Relaxed structures: I4/mcm V5Si3(101) on 4H SiC(10-10)

2 cells of V5Si3(101) on 3 of SiC(10-10), with [010] along [1-210]; the film is strained by −1.3% and −3.7% in the plane and +2.2% along its normal. The learned potential PET-MAD placed the film on the substrate, for up to three pairs of terminations. DFT then relaxed up to 6 Å on each side of the interface, with the rest of the substrate held and the rest of the film rigid, and the same atoms of each slab alone.

The strained slab of I4/mcm V5Si3(101) alone (36 Si and 60 V atoms), relaxed in r2SCAN+rVV10:
96
Lattice="9.2219 0 0 0 10.0628 0 0 0 25.6" pbc="T T F"
Si 8.132 0.123 6.757
Si 3.521 5.154 6.757
Si 6.787 3.447 7.009
Si 2.176 8.478 7.009
V 1.94 3.365 7.077
V 6.551 8.396 7.077
V 1.276 0.678 7.17
V 5.888 5.709 7.17
V 6.008 1.059 7.365
V 1.397 6.091 7.365
Si 3.571 1.499 7.5
Si 8.182 6.53 7.5
V 8.753 2.201 7.901
V 4.142 7.233 7.901
V 4.61 3.547 8.344
V -0.001 8.579 8.344
Si 0.476 4.216 8.891
Si 5.088 9.247 8.891
V 2.065 2.43 9.204
Si 6.654 2.474 9.203
V 7.309 4.777 9.163
Si 2.043 7.505 9.203
V 6.676 7.461 9.204
V 2.698 9.808 9.163
V 7.294 0.124 9.307
V 2.683 5.156 9.307
Si 0.486 0.544 9.672
Si 5.096 5.576 9.672
V 4.595 1.304 9.957
V 9.206 6.335 9.957
V 8.722 2.532 10.626
V 4.111 7.563 10.626
Si 3.598 3.29 10.924
Si 8.209 8.322 10.924
Si 6.655 1.429 11.348
V 5.981 3.75 11.26
Si 2.045 6.46 11.348
V 1.37 8.781 11.26
V 2.032 1.447 11.361
V 6.643 6.479 11.361
V 1.372 4.133 11.473
V 5.983 9.164 11.473
Si 8.199 4.626 11.743
Si 3.588 9.658 11.743
V 8.716 0.312 12.128
V 4.106 5.344 12.128
V 4.585 1.565 12.722
V 9.196 6.596 12.722
Si 0.509 2.277 13.104
Si 5.12 7.308 13.104
V 7.342 2.762 13.376
V 2.731 7.793 13.376
V 2.065 0.432 13.495
Si 6.636 0.435 13.497
Si 2.025 5.466 13.497
V 6.676 5.463 13.495
V 2.728 3.156 13.595
V 7.338 8.187 13.595
Si 5.112 3.626 13.896
Si 0.501 8.658 13.896
V 9.193 4.346 14.237
V 4.582 9.377 14.237
V 8.719 0.583 14.84
V 4.108 5.614 14.84
Si 3.59 1.317 15.194
Si 8.201 6.348 15.194
V 5.976 1.764 15.487
V 1.365 6.795 15.487
Si 2.055 4.459 15.632
V 6.648 4.477 15.631
V 2.037 9.508 15.631
Si 6.666 9.491 15.632
V 1.363 2.184 15.71
V 5.974 7.215 15.71
Si 8.192 2.659 15.977
Si 3.581 7.691 15.977
V 4.083 3.372 16.47
V 8.694 8.403 16.47
V 9.203 4.643 16.959
V 4.592 9.674 16.959
Si 0.558 0.4 17.285
Si 5.169 5.431 17.285
V 7.385 0.791 17.484
V 2.774 5.823 17.484
V 2.813 1.228 17.713
V 7.424 6.259 17.713
V 6.72 3.5 17.784
V 2.109 8.532 17.784
Si 1.943 3.524 17.991
Si 6.554 8.555 17.991
Si 5.192 1.666 18.218
Si 0.581 6.698 18.218
V 8.998 2.461 18.36
V 4.387 7.492 18.36
V 4.183 3.807 18.783
V 8.794 8.838 18.783
